Relaxed surfaces of MgF2 (P2/m)

Miller indices refer to the conventional cell with roughly a = 4.5 Å, b = 3.1 Å, c = 29.2 Å, beta = 94.0°. A slab's termination, or an adsorbate's site, needn't be the most stable one. Unless it was free, the lattice is the bulk crystal's, which may come from another functional.

A (016) slab (120 F and 60 Mg atoms), relaxed in r2SCAN+rVV10:
180
Lattice="4.4942 0 0 -2.0462 34.434 0 0 0 26.1523" pbc="T T F"
F 1.432 2.172 7.084
F 0.36 5.051 7.088
F 3.776 7.927 7.089
F 2.704 10.809 7.112
F 1.602 13.639 7.056
F 2.15 19.325 7.066
F 3.118 22.219 7.054
F 2.523 27.925 7.053
F 1.522 30.846 7.083
F 0.454 33.727 7.081
F 1.088 16.483 7.197
F -0.89 25.079 7.196
Mg 1.22 0.456 7.887
Mg 0.15 3.334 7.889
Mg 3.569 6.211 7.893
Mg 2.5 9.09 7.904
Mg 1.388 11.952 7.898
Mg 0.42 14.863 7.939
Mg 2.424 17.628 7.89
Mg -1.122 20.535 7.895
Mg -0.217 23.46 7.939
Mg 2.265 26.224 7.882
Mg 1.298 29.131 7.885
Mg 0.24 32.011 7.885
F 4.025 1.467 8.534
F 2.953 4.344 8.537
F 1.881 7.224 8.546
F 0.79 10.087 8.547
F 1.368 24.477 8.546
F 0.638 27.3 8.544
F -0.387 30.146 8.527
F -1.447 33.024 8.532
F -0.246 13.037 8.613
F 3.33 15.883 8.554
F -0.452 18.717 8.565
F 0.475 21.644 8.617
F 1.579 0.588 9.826
F 0.508 3.466 9.829
F 3.93 6.344 9.832
F 2.856 9.224 9.841
F 1.819 12.066 9.821
F 1.095 14.872 9.796
F 1.994 17.726 9.801
F 2.906 20.64 9.813
F -0.895 23.466 9.796
F 2.675 26.33 9.8
F 1.665 29.265 9.825
F 0.599 32.141 9.823
Mg 2.593 15.928 10.436
Mg 2.099 24.522 10.433
Mg -0.01 1.636 10.469
Mg 3.413 4.514 10.471
Mg 2.342 7.393 10.479
Mg 1.259 10.266 10.482
Mg 0.303 13.177 10.517
Mg -0.982 18.851 10.481
Mg -0.097 21.773 10.519
Mg 1.131 27.435 10.466
Mg 0.074 30.312 10.463
Mg -0.987 33.192 10.467
F 2.936 2.699 11.144
F 1.867 5.578 11.15
F 0.61 25.638 11.146
F -0.411 28.499 11.138
F -1.468 31.379 11.139
F 1.96 34.255 11.141
F 0.788 8.451 11.157
F -0.241 11.385 11.198
F 3.325 14.237 11.194
F -0.435 17.064 11.169
F 0.479 19.996 11.208
F 1.374 22.831 11.192
F 1.994 16.081 12.343
F 2.669 24.689 12.349
F 0.486 1.818 12.403
F 3.913 4.695 12.405
F 2.845 7.576 12.41
F 1.809 10.431 12.398
F 1.062 13.238 12.37
F 2.92 19 12.382
F -0.865 21.832 12.37
F 1.643 27.615 12.392
F 0.574 30.493 12.396
F -0.491 33.374 12.401
Mg 2.546 14.295 13.037
Mg 2.145 22.891 13.039
Mg 0 0 13.076
Mg 3.426 2.878 13.079
Mg 2.361 5.758 13.082
Mg 1.291 8.638 13.089
Mg 0.303 11.543 13.113
Mg -1.023 17.217 13.076
Mg -0.098 20.139 13.115
Mg 1.157 25.796 13.064
Mg 0.087 28.676 13.071
Mg -0.978 31.556 13.074
F -0.397 26.858 13.743
F -1.465 29.739 13.748
F 1.962 32.616 13.749
F 2.939 1.06 13.751
F 1.874 3.941 13.756
F 0.805 6.819 13.76
F -0.221 9.745 13.804
F 3.313 12.602 13.783
F -0.472 15.434 13.77
F 0.454 18.353 13.81
F 1.386 21.196 13.783
F 0.639 24.003 13.754
F 1.969 14.438 14.944
F 0.488 0.179 15.011
F 3.916 3.055 15.013
F 2.859 5.935 15.015
F 1.838 8.796 15.006
F 1.074 11.603 14.96
F 2.883 17.37 14.984
F -0.877 20.197 14.958
F 2.689 23.049 14.955
F 1.66 25.983 14.995
F 0.581 28.856 15.003
F -0.488 31.735 15.008
Mg 2.545 12.661 15.634
Mg 2.145 21.257 15.635
Mg 3.435 1.242 15.686
Mg 2.374 4.122 15.689
Mg 1.317 6.999 15.687
Mg 0.349 9.912 15.72
Mg 3.43 15.583 15.672
Mg -0.145 18.506 15.716
Mg 1.189 24.168 15.67
Mg 0.106 27.041 15.674
Mg -0.965 29.92 15.681
Mg 2.458 32.798 15.684
F 1.849 2.293 16.329
F 0.783 5.169 16.328
F -0.458 13.794 16.34
F 0.629 22.368 16.332
F -0.408 25.21 16.311
F -1.482 28.09 16.321
F 1.94 30.968 16.324
F 0.869 33.846 16.326
F -0.227 8.104 16.353
F 3.343 10.968 16.357
F 0.454 16.708 16.351
F 1.353 19.562 16.356
F 1.973 12.79 17.535
F 2.694 21.397 17.539
F 3.895 1.41 17.621
F 2.835 4.288 17.625
F 1.81 7.134 17.608
F 1.08 9.957 17.606
F 2.9 15.717 17.587
F -0.882 18.551 17.599
F 1.658 24.347 17.605
F 0.567 27.21 17.607
F -0.505 30.09 17.615
F -1.577 32.967 17.618
Mg 2.665 10.974 18.213
Mg 2.028 19.571 18.214
Mg -0.052 25.344 18.249
Mg 2.208 2.423 18.268
Mg 1.15 5.303 18.268
Mg 0.183 8.21 18.271
Mg 3.569 13.899 18.257
Mg 0.024 16.806 18.263
Mg 1.06 22.482 18.254
Mg -1.121 28.223 18.259
Mg 2.298 31.1 18.263
Mg 1.228 33.978 18.266
F 3.338 9.355 18.956
F 1.36 17.951 18.955
F -0.256 23.625 19.04
F 1.994 0.707 19.071
F 0.926 3.588 19.069
F -0.075 6.509 19.099
F -0.671 12.215 19.098
F 0.298 15.109 19.086
F 0.846 20.795 19.096
F -1.328 26.507 19.063
F 2.088 29.383 19.064
F 1.016 32.262 19.068

A (100) slab (72 F and 36 Mg atoms), relaxed in r2SCAN+rVV10:
108
Lattice="3.0724 0 0 0 29.1557 0 0 0 31.6164" pbc="T T F"
F 1.536 20.175 7.395
F 0 22.854 8.065
Mg 0 19.145 8.195
F 1.536 17.955 8.481
Mg 1.536 21.764 8.705
F 1.536 25.389 8.962
F 0 20.669 9.365
Mg 0 24.264 9.556
F 0 15.817 9.721
F 0 27.885 9.89
F 1.536 23.116 10.113
Mg 1.536 16.912 10.218
Mg 1.536 26.747 10.466
F 0 18.202 10.652
F 1.536 1.211 10.823
F 1.536 13.476 10.783
F 0 25.588 11.009
Mg 0 0.072 11.393
Mg 0 14.529 11.389
F 1.536 20.525 11.645
F 0 3.69 11.749
F 0 11.078 11.677
F 1.536 15.809 11.798
F 1.536 28.065 11.937
Mg 1.536 2.557 12.318
Mg 1.536 12.018 12.259
Mg 0 19.398 12.273
F 0 23.078 12.518
F 1.536 6.157 12.656
F 0 1.393 12.869
F 0 13.319 12.882
F 1.536 18.364 12.991
Mg 1.536 21.929 13.119
Mg 0 5.045 13.237
F 1.536 25.588 13.424
F 0 8.613 13.467
F 0 20.803 13.667
F 1.536 3.878 13.798
F 1.536 11.085 14.027
Mg 0 24.44 14.011
Mg 1.536 7.554 14.099
F 0 16.124 14.191
F 0 28.111 14.331
F 1.536 23.294 14.553
F 0 6.388 14.707
Mg 1.536 17.299 14.683
Mg 0 10.121 14.782
Mg 1.536 26.961 14.897
F 1.536 1.464 15.255
F 0 18.422 15.294
F 1.536 13.706 15.373
F 1.536 8.991 15.488
F 0 25.817 15.45
Mg 0 0.315 15.808
Mg 0 14.893 15.808
F 1.536 20.795 16.128
F 0 3.97 16.166
F 1.536 16.08 16.243
F 0 11.365 16.322
F 1.536 28.323 16.362
Mg 1.536 2.826 16.719
Mg 0 19.665 16.835
Mg 1.536 12.488 16.934
F 0 23.398 16.91
F 1.536 6.493 17.063
F 0 1.676 17.285
F 0 13.663 17.426
Mg 1.536 22.233 17.517
Mg 0 5.347 17.605
F 1.536 18.701 17.589
F 1.536 25.909 17.818
F 0 8.984 17.95
F 0 21.174 18.15
F 1.536 4.198 18.192
Mg 0 24.741 18.38
Mg 1.536 7.858 18.498
F 1.536 11.422 18.625
F 0 16.467 18.735
F 0 28.393 18.748
F 1.536 23.63 18.961
F 0 6.708 19.099
Mg 0 10.388 19.343
Mg 1.536 27.23 19.299
Mg 1.536 17.768 19.358
F 1.536 1.721 19.679
F 1.536 13.978 19.819
F 0 18.708 19.939
F 0 26.096 19.867
F 1.536 9.261 19.972
Mg 0 0.559 20.223
Mg 0 15.258 20.228
F 0 4.198 20.607
F 1.536 16.311 20.833
F 1.536 28.576 20.794
F 0 11.584 20.964
Mg 1.536 3.04 21.151
Mg 1.536 12.874 21.399
F 1.536 6.671 21.504
F 0 1.902 21.726
F 0 13.969 21.896
Mg 0 5.523 22.06
F 0 9.118 22.251
F 1.536 4.397 22.654
Mg 1.536 8.022 22.912
F 1.536 11.831 23.136
Mg 0 10.641 23.421
F 0 6.932 23.551
F 1.536 9.612 24.222

A (001) slab (24 F and 12 Mg atoms), relaxed in r2SCAN+rVV10 with the first 25 atoms held:
36
Lattice="3.0724 0 0 0 4.4942 0 0 0 43.2456" pbc="T T F"
F 0 1.254 11.832
F 1.536 3.502 12.026
Mg 0 4.252 13.071
F 1.536 0.288 14.231
F 0 2.736 14.381
Mg 1.536 3.256 15.542
F 0 3.738 16.728
F 1.536 1.688 16.79
Mg 0 2.167 17.977
F 0 0.605 19.233
F 1.536 2.648 19.163
Mg 1.536 1.085 20.418
F 0 1.565 21.605
F 1.536 4.015 21.672
Mg 0 0 22.858
F 1.536 0.479 24.045
F 0 2.93 24.111
Mg 1.536 3.409 25.298
F 0 3.889 26.484
F 1.536 1.846 26.554
Mg 0 2.327 27.739
F 1.536 2.806 28.926
F 0 0.756 28.988
Mg 1.536 1.239 30.175
F 0 1.758 31.335
F 1.536 0.917 7.278
Mg 0 0.762 8.38
F 0 2.443 9.533
F 1.536 0.35 9.659
Mg 1.536 1.993 10.781
F 1.536 4.2 31.489
Mg 0 0.247 32.648
F 1.536 1.041 33.652
F 0 3.349 33.998
Mg 1.536 2.42 34.997
F 0 1.928 36.006

A (001) slab (24 F and 12 Mg atoms), relaxed in r2SCAN+rVV10 with the first 25 atoms held:
36
Lattice="3.0724 0 0 0 4.4942 0 0 0 43.2534" pbc="T T F"
F 1.536 1.555 11.918
Mg 0 1.023 13.075
F 1.536 0.491 14.231
F 0 2.543 14.389
Mg 1.536 2.006 15.546
F 0 1.254 16.59
F 1.536 3.502 16.784
Mg 0 4.252 17.829
F 1.536 0.288 18.989
F 0 2.736 19.14
Mg 1.536 3.256 20.3
F 1.536 1.688 21.549
F 0 3.738 21.486
Mg 0 2.167 22.735
F 1.536 2.648 23.921
F 0 0.605 23.991
Mg 1.536 1.085 25.177
F 0 1.565 26.363
F 1.536 4.015 26.43
Mg 0 0 27.617
F 1.536 0.479 28.803
F 0 2.93 28.87
Mg 1.536 3.409 30.056
F 0 3.889 31.242
F 1.536 1.846 31.312
F 1.536 1.713 7.247
Mg 0 2.215 8.252
F 1.536 3.149 9.245
F 0 0.839 9.602
Mg 1.536 0.043 10.602
F 0 3.991 11.757
Mg 0 2.324 32.503
F 0 0.633 33.518
F 1.536 2.707 33.796
Mg 1.536 0.912 34.835
F 0 0.961 35.943

A (10-5) slab (72 F and 36 Mg atoms), relaxed in r2SCAN+rVV10 with the first 42 atoms held:
108
Lattice="3.0724 0 0 0 35.5392 0 0 0 25.7515" pbc="T T F"
F 0 10.679 10.838
Mg 1.536 23.835 10.875
F 0 25.081 11.164
Mg 0 8.73 11.326
F 1.536 13.19 11.429
Mg 0 14.476 11.417
F 0 27.917 11.488
F 1.536 15.731 11.649
F 0 6.78 11.815
Mg 1.536 29.163 11.778
Mg 1.536 11.316 11.942
F 1.536 18.629 11.975
F 0 30.41 12.066
Mg 0 19.876 12.264
F 1.536 9.37 12.426
F 0 33.242 12.392
F 1.536 21.123 12.552
Mg 1.536 34.49 12.679
F 0 0.199 12.92
F 1.536 23.961 12.875
F 0 3.137 13.173
F 0 11.74 13.157
Mg 0 25.208 13.165
F 0 14.678 13.41
F 1.536 26.454 13.455
Mg 1.536 15.926 13.652
F 1.536 29.293 13.778
F 1.536 5.506 13.904
F 0 17.174 13.938
Mg 0 30.54 14.066
F 0 20.006 14.264
Mg 1.536 3.56 14.388
F 1.536 31.786 14.356
F 0 8.096 14.516
Mg 1.536 21.252 14.553
F 1.536 34.685 14.681
F 0 22.499 14.842
Mg 0 0.4 14.914
F 1.536 1.687 14.901
Mg 0 6.147 15.004
F 0 25.334 15.166
F 0 4.198 15.492
F 0 13.218 7.099
F 1.536 15.516 7.543
F 0 9.486 7.866
F 0 29.653 7.964
Mg 1.536 13.568 8.129
F 1.536 17.896 8.091
Mg 0 16.53 8.159
F 1.536 20.997 8.337
F 0 32.137 8.255
Mg 1.536 30.879 8.483
Mg 1.536 10.057 8.663
Mg 0 21.991 8.885
F 1.536 23.405 8.942
F 1.536 27.057 8.877
F 0 34.98 8.868
F 1.536 11.863 9.014
F 0 1.914 9.297
Mg 0 28.03 9.305
Mg 1.536 0.633 9.434
F 0 14.487 9.414
F 0 5.841 9.51
F 1.536 29.391 9.888
F 0 17.247 9.976
Mg 1.536 18.506 9.985
F 1.536 8.49 10.053
Mg 0 33.236 10.135
F 0 19.804 10.241
F 1.536 32.033 10.204
Mg 1.536 6.016 10.607
F 1.536 34.513 10.723
F 0 22.544 10.776
F 1.536 4.083 11.052
F 1.536 1.556 11.243
Mg 0 2.824 11.195
F 1.536 13.259 15.114
Mg 0 11.972 15.16
F 1.536 10.723 15.264
Mg 1.536 26.564 15.438
F 1.536 15.885 15.6
F 0 27.884 15.592
Mg 1.536 8.748 15.811
F 1.536 6.672 16.122
F 0 30.661 16.1
Mg 0 17.146 16.158
F 1.536 18.359 16.174
Mg 1.536 31.876 16.339
F 1.536 21.028 16.45
F 0 33.18 16.501
F 0 0.501 16.887
F 0 9.091 16.874
Mg 1.536 14.217 16.883
Mg 0 22.363 17.022
F 0 12.955 17.072
F 1.536 23.381 17.423
F 1.536 26.967 17.414
F 0 15.442 17.45
Mg 0 28.311 17.495
Mg 1.536 19.53 17.868
F 1.536 29.381 17.985
Mg 1.536 1.189 18.107
F 0 18.325 18.146
F 0 20.81 18.38
F 1.536 32.398 18.379
Mg 0 33.648 18.358
F 1.536 34.84 18.783
F 0 1.875 18.936
